Relaxed crystal structures

Cu2NiMnO4 (C2/c), relaxed in r2SCAN:
{"group": "C2/c", "cell": {"a": 11.808, "b": 5.914, "c": 5.049, "beta": 106.03}, "sites": [["Ni", "4e", 0, 0.1238, 0.25], ["Mn", "4e", 0, 0.6276, 0.25], ["Cu", "8f", 0.2501, 0.8721, 0.2624], ["O", "8f", 0.0899, 0.8588, 0.1537], ["O", "8f", 0.0884, 0.388, 0.1317]]}

Cu3Ni2VO6 (C2/m), relaxed in r2SCAN:
{"group": "C2/m", "cell": {"a": 5.094, "b": 8.82, "c": 5.959, "beta": 106.64}, "sites": [["Cu", "2a", 0, 0, 0], ["Cu", "4g", 0, 0.335, 0], ["Ni", "4h", 0, 0.1666, 0.5], ["V", "2d", 0, 0.5, 0.5], ["O", "4i", 0.1254, 0, 0.3181], ["O", "8j", 0.0965, 0.3424, 0.3183]]}

Cu2NiTiO4 (C2/c), relaxed in r2SCAN+U:
{"group": "C2/c", "cell": {"a": 12, "b": 6.024, "c": 5.175, "beta": 106.84}, "sites": [["Ni", "4e", 0, 0.127, 0.25], ["Ti", "4e", 0, 0.6413, 0.25], ["Cu", "8f", 0.2509, 0.8787, 0.2518], ["O", "8f", 0.0923, 0.8663, 0.1532], ["O", "8f", 0.0893, 0.3883, 0.1353]]}

Cu4Ni3MoO8 (R-3m), relaxed in r2SCAN:
{"group": "R-3m", "cell": {"a": 5.986, "c": 17.217}, "sites": [["Mo", "3a", 0, 0, 0], ["Ni", "9e", 0.5, 0, 0], ["Cu", "3b", 0, 0, 0.5], ["Cu", "9d", 0.5, 0, 0.5], ["O", "6c", 0, 0, 0.3926], ["O", "18h", 0.5089, 0.4911, 0.3949]]}

CuNiVO4 (Cmcm), relaxed in r2SCAN:
{"group": "Cmcm", "cell": {"a": 5.657, "b": 8.567, "c": 6.131}, "sites": [["Ni", "4a", 0, 0, 0], ["V", "4c", 0, 0.3528, 0.25], ["Cu", "4c", 0, 0.6568, 0.25], ["O", "8f", 0, 0.2352, 0.0271], ["O", "8g", 0.2548, 0.4766, 0.25]]}

Cu7Ni4Ti2VO14 (C2/m), relaxed in r2SCAN:
{"group": "C2/m", "cell": {"a": 5.128, "b": 20.76, "c": 5.997, "beta": 106.87}, "sites": [["V", "2a", 0, 0, 0], ["Ni", "4g", 0, 0.1418, 0], ["Ti", "4g", 0, 0.2912, 0], ["Ni", "4g", 0, 0.4303, 0], ["Cu", "2d", 0, 0.5, 0.5], ["Cu", "4h", 0, 0.3592, 0.5], ["Cu", "4h", 0, 0.2162, 0.5], ["Cu", "4h", 0, 0.0697, 0.5], ["O", "4i", 0.3732, 0, 0.1822], ["O", "8j", 0.402, 0.144, 0.1843], ["O", "8j", 0.3865, 0.2826, 0.1802], ["O", "8j", 0.4059, 0.4334, 0.182]]}

Cu7Ni4Ti2VO14 (C2/m), relaxed in r2SCAN+U:
{"group": "C2/m", "cell": {"a": 5.167, "b": 20.994, "c": 5.984, "beta": 107.07}, "sites": [["V", "2a", 0, 0, 0], ["Ni", "4g", 0, 0.1413, 0], ["Ti", "4g", 0, 0.2905, 0], ["Ni", "4g", 0, 0.4303, 0], ["Cu", "2d", 0, 0.5, 0.5], ["Cu", "4h", 0, 0.3562, 0.5], ["Cu", "4h", 0, 0.2176, 0.5], ["Cu", "4h", 0, 0.0665, 0.5], ["O", "4i", 0.3766, 0, 0.1833], ["O", "8j", 0.4042, 0.1453, 0.1843], ["O", "8j", 0.3864, 0.2825, 0.1796], ["O", "8j", 0.4031, 0.4323, 0.1823]]}

Cu2NiTiO4 (Pbcm), relaxed in r2SCAN+U:
{"group": "Pbcm", "cell": {"a": 6.024, "b": 5.177, "c": 11.489}, "sites": [["Ni", "4c", 0.1275, 0.25, 0], ["Ti", "4c", 0.6412, 0.25, 0], ["Cu", "4d", 0.8728, 0.0833, 0.25], ["Cu", "4d", 0.3847, 0.0804, 0.25], ["O", "8e", 0.8668, 0.0911, 0.0916], ["O", "8e", 0.3882, 0.075, 0.0897]]}

Cu2NiTiO4 (P2/c), relaxed in r2SCAN+U:
{"group": "P2/c", "cell": {"a": 6, "b": 6.016, "c": 10.402, "beta": 107.16}, "sites": [["Ni", "2a", 0, 0, 0], ["Ni", "2e", 0, 0.2541, 0.25], ["Ti", "2c", 0, 0.5, 0], ["Ti", "2e", 0, 0.7678, 0.25], ["Cu", "2f", 0.5, 0.9979, 0.25], ["Cu", "2f", 0.5, 0.5104, 0.25], ["Cu", "4g", 0.4955, 0.2557, 0.5019], ["O", "4g", 0.1833, 0.9921, 0.2022], ["O", "4g", 0.1792, 0.5139, 0.1929], ["O", "4g", 0.1775, 0.2605, 0.4507], ["O", "4g", 0.1833, 0.7387, 0.4433]]}
